Cubic Sn3AuN from first principles

This crystal was derived from Ti3AuN (Pm-3m; itself a constructed crystal) by replacing Ti by Sn.

VASP relaxed the cell in r2SCAN, with PBE PAW potentials (N, Sn_d, Au), a 520 eV cutoff, Gaussian smearing of 0.1 eV. A copy was also relaxed with PBEsol (VASP), the machine-learned potential MACE-MPA-0 and revTPSS (VASP).

Computing times, on virtual CPUs of a shared Intel Xeon server
Method | k-points | One run
r2SCAN (VASP) | 9×9×9 | 1.9 min on 1 CPU
PBEsol (VASP) | 9×9×9 | 43 s on 1 CPU
v2-sregTM (VASP) | 9×9×9 | 95 s on 1 CPU
r2SCAN+SOC (VASP) | 9×9×9 | 2.7 min on 4 CPUs
revTPSS (VASP) | 9×9×9 | 2.8 min on 1 CPU
HSE06 (VASP) | 8×8×8 | 8.6 min on 16 CPUs
MACE-MPA-0 | n/a | under 1 s on 1 CPU
One run is the wall time to compute the 5-atom cell from scratch, at fixed geometry with those k-points, plus any analysis of its bands, orbitals and charges, which differs between methods. HSE06 (VASP) takes its exact exchange from every second k-point along each axis.

A machine-learned potential finds that this structure, once disturbed, distorts and gains at least 318 meV per atom. r2SCAN: This metal's shear constants change too much with the k-mesh or smearing to give. The density of states is a broadened average over interpolated bands, and can be 20% or more from the value at the Fermi level itself.

data_Sn3AuN
_symmetry_space_group_name_H-M 'Pm-3m'
_symmetry_Int_Tables_number 221
_cell_length_a 4.69
_cell_length_b 4.69
_cell_length_c 4.69
_cell_angle_alpha 90
_cell_angle_beta 90
_cell_angle_gamma 90
loop_
_atom_site_label
_atom_site_fract_x
_atom_site_fract_y
_atom_site_fract_z
N1 0.5 0.5 0.5
Sn1 0 0.5 0.5
Au1 0 0 0

At 0 K, PBEsol finds it unstable, with imaginary vibration at the zone centre (down to 72i cm⁻¹). In r2SCAN it is unstable against its elements.

Property | r2SCAN | PBEsol | MACE-MPA-0 | revTPSS
Formation energy (eV/atom) | 0.579 | 0.384 | 0.475 | 0.371
Volume per atom (Å³) | 20.63 | 20.13 | 20.44 | 20.17
Bulk modulus (GPa) | 68 | 75 | n/a | n/a
Density of states at E_F (states/eV per atom) | 0.57 | 0.58 | n/a | 0.57
Highest phonon at Γ (cm⁻¹) | n/a | 196 | 106 | n/a

It has no band gap in r2SCAN, and the states at the Fermi level are mainly Sn p and N p. It has none in HSE06 either. With 12×12×12 k-points in place of 9×9×9, r2SCAN gives a density of states at E_F of 0.62 states/eV per atom.